Relaxed surfaces of ZnIn5O8 (F-43m)

Miller indices refer to the conventional cell with roughly a = 9.1 Å. A slab's termination, or an adsorbate's site, needn't be the most stable one. Unless it was free, the lattice is the bulk crystal's, which may come from another functional.

A (111) slab (10 In, 16 O and 2 Zn atoms), relaxed in r2SCAN with the first 11 atoms held:
28
Lattice="6.4347 0 0 -3.2173 5.5726 0 0 0 24.1715" pbc="T T F"
O 1.74 1.005 11.037
O 4.694 1.005 11.037
O 3.217 3.563 11.037
O 0 3.715 10.989
In 0 0 11.748
In 3.217 1.858 12.424
Zn 0 3.715 13.061
O 3.217 0.096 13.752
O 1.692 2.738 13.752
O 4.742 2.738 13.752
O 0 0 13.879
In 0 3.715 6.868
Zn 0 0 8.393
O 0 1.929 8.534
O -1.546 4.608 8.534
O 1.546 4.608 8.534
O 3.217 1.858 8.761
In -1.6 2.791 9.722
In 1.6 2.791 9.722
In 0 5.563 9.722
In 1.615 0.932 15.107
In 4.82 0.932 15.107
In 3.217 3.708 15.107
O 3.217 1.858 16.074
O 0 1.744 16.205
O -1.707 4.701 16.205
O 1.707 4.701 16.205
In 0 3.715 16.371

A (111) slab (20 In, 32 O and 4 Zn atoms), relaxed in r2SCAN with the first 22 atoms held:
56
Lattice="6.4347 0 0 0 11.1452 0 0 0 24.8478" pbc="T T F"
O 1.74 1.005 11.037
O 4.694 1.005 11.037
O 3.217 3.563 11.037
O 0 3.715 10.989
O 1.477 6.577 11.037
O 4.958 6.577 11.037
O 0 9.136 11.037
O 3.217 9.288 10.989
In 0 0 11.748
In 3.217 5.573 11.748
In 3.217 1.858 12.424
In 0 7.43 12.424
Zn 0 3.715 13.061
Zn 3.217 9.288 13.061
O 3.217 0.096 13.752
O 1.692 2.738 13.752
O 4.742 2.738 13.752
O 0 5.669 13.752
O 1.525 8.311 13.752
O 4.91 8.311 13.752
O 0 0 13.879
O 3.217 5.573 13.879
In 0 3.725 6.873
Zn 0 0.049 8.398
Zn 3.217 5.508 8.4
O 0 1.989 8.499
O 1.524 4.573 8.526
O 4.911 4.573 8.526
O 3.217 7.341 8.724
O 0 7.407 8.746
O 1.586 10.25 8.665
O 4.849 10.25 8.665
O 3.217 1.884 8.756
In 1.631 8.388 9.61
In 4.803 8.388 9.61
In 3.217 11.11 9.614
In 1.595 2.774 9.701
In 4.84 2.774 9.701
In 0 5.572 9.699
In 3.217 3.685 15.006
In 1.595 6.528 15.008
In 4.84 6.528 15.008
In 1.619 0.916 15.081
In 4.816 0.916 15.081
In 0 9.286 15.079
O 3.217 1.885 16.064
O 0 7.401 16.059
O 0 1.775 16.184
O 1.51 10.254 16.213
O 4.925 10.254 16.213
In 0 3.742 16.256
O 1.759 4.748 16.287
O 4.676 4.748 16.287
O 3.217 7.236 16.307
In 3.217 9.27 16.302
In 3.217 5.562 17.972

A (100) slab (30 In, 48 O and 6 Zn atoms), relaxed in r2SCAN:
84
Lattice="9.1 0 0 0 9.1 0 0 0 27.99" pbc="T T F"
In 6.825 2.275 7.028
O 5.602 1.051 8.463
In 3.366 1.19 8.453
O 1.233 1.259 8.456
O 3.317 3.291 8.456
In 1.184 3.36 8.453
O 8.048 3.499 8.463
O 0.893 5.443 8.467
In 7.91 5.734 8.452
O 5.809 5.782 8.456
In 5.74 7.916 8.452
O 7.841 7.868 8.456
O 3.657 8.207 8.467
Zn 4.537 4.563 9.37
Zn 0.013 9.087 9.37
In 5.71 1.158 10.617
In 7.94 3.392 10.617
In 1.16 5.711 10.557
In 3.39 7.939 10.557
O 3.519 1.046 10.659
O 7.901 1.201 10.694
O 5.75 3.349 10.694
O 1.031 3.504 10.659
O 8.053 5.582 10.658
O 3.349 5.749 10.664
O 1.201 7.901 10.664
O 5.597 8.068 10.658
In 2.275 2.275 11.774
In 6.825 6.825 11.772
O 5.756 1.204 12.847
O 7.894 3.346 12.847
In 3.391 5.702 12.831
O 1.202 5.753 12.813
In 1.159 7.948 12.831
O 3.348 7.897 12.813
In 7.953 1.153 12.851
In 5.697 3.397 12.851
O 1.048 1.043 12.968
O 3.502 3.507 12.968
O 5.588 5.594 12.957
O 8.062 8.057 12.957
Zn 4.539 0 13.995
Zn 0.011 4.55 13.995
O 8.062 1.043 15.033
O 5.588 3.507 15.033
O 3.502 5.593 15.022
O 1.048 8.057 15.022
In 5.697 5.703 15.139
O 7.894 5.754 15.143
O 5.756 7.896 15.143
In 7.953 7.947 15.139
In 1.159 1.152 15.159
O 3.348 1.203 15.177
O 1.202 3.347 15.177
In 3.391 3.398 15.159
In 6.825 2.275 16.218
In 2.275 6.825 16.216
O 5.597 1.032 17.332
O 1.201 1.199 17.326
O 3.349 3.351 17.326
O 8.053 3.518 17.332
O 1.031 5.596 17.331
O 5.75 5.751 17.296
O 7.901 7.899 17.296
O 3.519 8.054 17.331
In 3.39 1.161 17.433
In 1.16 3.389 17.433
In 7.94 5.708 17.373
In 5.71 7.942 17.373
Zn 0.013 0.013 18.621
Zn 4.537 4.537 18.621
O 3.657 0.893 19.523
In 5.74 1.184 19.538
O 7.841 1.232 19.534
O 5.809 3.318 19.534
In 7.91 3.366 19.538
O 0.893 3.657 19.523
O 8.048 5.601 19.527
In 1.184 5.74 19.537
O 3.317 5.809 19.534
O 1.233 7.841 19.534
In 3.366 7.91 19.537
O 5.602 8.049 19.527
In 6.825 6.825 20.962

A (211) slab (30 In, 48 O and 6 Zn atoms), relaxed in r2SCAN with the first 36 atoms held:
84
Lattice="6.4347 0 0 0 15.7617 0 0 0 25.5036" pbc="T T F"
O 3.217 9.817 10.789
Zn 0 0 10.885
O 0 2.073 10.885
In 0 5.891 10.885
O 0 9.69 10.885
In 0 11.821 10.885
In 3.217 13.798 10.903
O 3.217 2.024 11.037
O 1.477 7.278 11.738
O 4.958 7.278 11.738
In 1.593 3.29 11.805
In 4.842 3.29 11.805
O 1.692 15.071 11.862
O 4.742 15.071 11.862
O 0 4.563 12.646
In 3.217 0.637 12.743
O 3.217 4.436 12.743
In 3.217 6.567 12.743
Zn 3.217 10.508 12.743
O 3.217 12.58 12.743
In 0 8.544 12.761
O 0 12.532 12.894
O 1.74 2.024 13.595
O 4.694 2.024 13.595
O 1.525 9.817 13.72
O 4.91 9.817 13.72
In 1.625 13.798 13.662
In 4.81 13.798 13.662
O 3.217 15.071 14.504
In 0 1.313 14.6
In 3.217 3.29 14.619
Zn 0 5.254 14.6
O 0 7.326 14.6
In 0 11.145 14.6
O 0 14.944 14.6
O 3.217 7.278 14.752
In 0 0.652 7.116
O 0 12.673 7.364
O 3.217 12.742 7.503
Zn 0 10.796 7.768
O 1.452 2.002 8.068
O 4.982 2.002 8.068
In 1.559 13.792 8.161
In 4.875 13.792 8.161
O 1.597 9.987 8.301
O 4.838 9.987 8.301
In 3.217 11.112 8.937
In 3.217 1.412 8.964
In 0 3.17 9.02
O 0 15.074 9.021
O 3.217 15.065 9.03
O 3.217 7.225 9.28
O 0 7.257 9.32
Zn 3.217 5.413 9.565
In 1.623 8.52 9.809
In 4.811 8.52 9.809
O 1.508 4.483 10
O 4.927 4.483 10
O 1.719 12.581 9.98
O 4.715 12.581 9.98
O 1.446 12.57 15.43
O 4.989 12.57 15.43
O 1.67 4.544 15.525
O 4.764 4.544 15.525
In 1.626 8.627 15.572
In 4.808 8.627 15.572
O 0 9.773 16.207
O 3.217 1.975 16.439
Zn 3.217 0.025 16.531
In 3.217 5.89 16.474
O 0 1.975 16.575
O 3.217 9.598 16.561
In 3.217 12.962 16.586
In 0 14.003 16.551
O 1.862 14.531 17.248
O 4.572 14.531 17.248
In 1.576 3.203 17.301
In 4.859 3.203 17.301
O 1.733 7.202 17.326
O 4.701 7.202 17.326
In 0 6.267 17.789
O 3.217 4.322 17.972
O 0 4.279 18.249
In 3.217 8.773 18.579
